Relaxed structures: P63/mmc Mg(0001) on P-3m1 TiSe2(0001)

9 cells of Mg(0001) on 7 of TiSe2(0001), with [1-210] along [5-4-10]; the film is strained by −0.5% and −0.5% in the plane and +0.3% along its normal. The learned potential PET-MAD placed the film on the substrate, for up to three pairs of terminations. DFT then relaxed up to 6 Å on each side of the interface, with the rest of the substrate held and the rest of the film rigid, and the same atoms of each slab alone.

The interface (Mg45Se28Ti14), relaxed in r2SCAN+rVV10:
87
Lattice="-1.7731 9.2132 0 -7.0923 -6.1421 0 0 0 35.84" pbc="T T F"
Se -7.095 -2.047 7.087
Se -3.548 -2.048 7.087
Se -5.322 1.024 7.087
Se -1.775 1.024 7.087
Se -7.095 4.095 7.087
Se -3.548 4.095 7.087
Se -1.775 7.166 7.087
Ti -5.327 -3.082 8.605
Ti -7.101 -0.011 8.605
Ti -3.554 -0.011 8.605
Ti -5.327 3.06 8.605
Ti -1.781 3.06 8.605
Ti -3.554 6.131 8.605
Ti -1.781 9.202 8.605
Se -7.095 -4.092 10.126
Se -5.322 -1.021 10.126
Se -1.776 -1.021 10.126
Se -7.095 2.05 10.126
Se -3.549 2.05 10.126
Se -5.322 5.121 10.126
Se -1.776 5.121 10.126
Se -3.547 -2.053 13.029
Se -7.095 -2.046 13.067
Se -5.339 1.034 13.07
Se -1.774 1.029 13.061
Se -7.091 4.08 13.07
Se -3.549 4.089 13.057
Se -1.757 7.177 13.063
Ti -5.287 -3.067 14.533
Ti -3.562 -0.009 14.524
Ti -0.025 0.015 14.543
Ti -1.773 3.096 14.534
Ti -3.532 6.177 14.53
Ti -7.079 -0.004 14.554
Ti -5.3 3.108 14.55
Se -5.318 -1.031 16.111
Se -1.784 -1.005 16.09
Se -5.292 5.133 16.109
Se -7.098 -4.076 16.159
Se -7.095 2.068 16.227
Se -3.538 2.052 16.154
Se -1.767 5.128 16.165
Mg -7.674 0.417 18.329
Mg -5.271 2.535 18.271
Mg -8.284 3.53 18.316
Mg -7.061 -2.603 18.407
Mg -2.336 1.484 18.465
Mg -2.946 4.567 18.483
Mg -4.698 -0.573 18.602
Mg -5.879 5.599 18.603
Mg -3.545 7.635 18.623
Mg -7.066 2.157 20.91
Mg -5.897 -3.984 20.975
Mg -6.516 -0.906 20.982
Mg -1.145 0.138 20.99
Mg -4.131 1.152 20.979
Mg -1.745 3.194 20.962
Mg -4.7 4.186 20.999
Mg -2.33 6.26 21.004
Mg -3.534 -1.931 21.068
Mg -7.072 -2.605 23.549
Mg -4.708 -0.558 23.549
Mg -7.663 0.466 23.549
Mg -2.344 1.49 23.549
Mg -5.299 2.513 23.549
Mg -8.254 3.537 23.549
Mg -2.935 4.561 23.549
Mg -5.89 5.584 23.549
Mg -3.526 7.632 23.549
Mg -5.888 -3.969 26.151
Mg -3.524 -1.921 26.151
Mg -6.479 -0.898 26.151
Mg -1.16 0.126 26.151
Mg -4.115 1.15 26.151
Mg -7.07 2.173 26.151
Mg -1.751 3.197 26.151
Mg -4.706 4.221 26.151
Mg -2.342 6.268 26.151
Mg -7.071 -2.604 28.774
Mg -4.707 -0.556 28.774
Mg -7.662 0.467 28.774
Mg -2.342 1.491 28.774
Mg -5.298 2.515 28.774
Mg -8.253 3.538 28.774
Mg -2.933 4.562 28.774
Mg -5.889 5.586 28.774
Mg -3.525 7.633 28.774

The strained slab of P63/mmc Mg(0001) alone (Mg45), relaxed in r2SCAN+rVV10:
45
Lattice="-1.7731 9.2132 0 -7.0923 -6.1421 0 0 0 24" pbc="T T F"
Mg -7.076 -2.605 6.777
Mg -4.711 -0.557 6.784
Mg -7.666 0.467 6.78
Mg -2.347 1.491 6.777
Mg -5.302 2.513 6.779
Mg -8.257 3.538 6.778
Mg -2.937 4.561 6.777
Mg -5.893 5.585 6.781
Mg -3.529 7.632 6.785
Mg -5.892 -3.974 9.401
Mg -3.528 -1.927 9.404
Mg -6.483 -0.903 9.402
Mg -1.165 0.12 9.401
Mg -4.119 1.144 9.401
Mg -7.075 2.168 9.402
Mg -1.756 3.192 9.404
Mg -4.71 4.216 9.402
Mg -2.346 6.263 9.402
Mg -7.075 -2.607 11.998
Mg -4.711 -0.56 11.998
Mg -7.666 0.464 11.998
Mg -2.347 1.488 11.998
Mg -5.302 2.511 11.998
Mg -8.257 3.535 11.998
Mg -2.938 4.559 11.998
Mg -5.893 5.582 11.998
Mg -3.529 7.63 11.998
Mg -5.891 -3.971 14.6
Mg -3.527 -1.923 14.6
Mg -6.483 -0.9 14.6
Mg -1.163 0.124 14.6
Mg -4.118 1.148 14.6
Mg -7.074 2.171 14.6
Mg -1.754 3.195 14.6
Mg -4.71 4.219 14.6
Mg -2.345 6.266 14.6
Mg -7.074 -2.606 17.224
Mg -4.71 -0.558 17.224
Mg -7.665 0.465 17.224
Mg -2.346 1.489 17.224
Mg -5.301 2.513 17.224
Mg -8.256 3.536 17.224
Mg -2.937 4.56 17.224
Mg -5.892 5.584 17.224
Mg -3.528 7.631 17.224
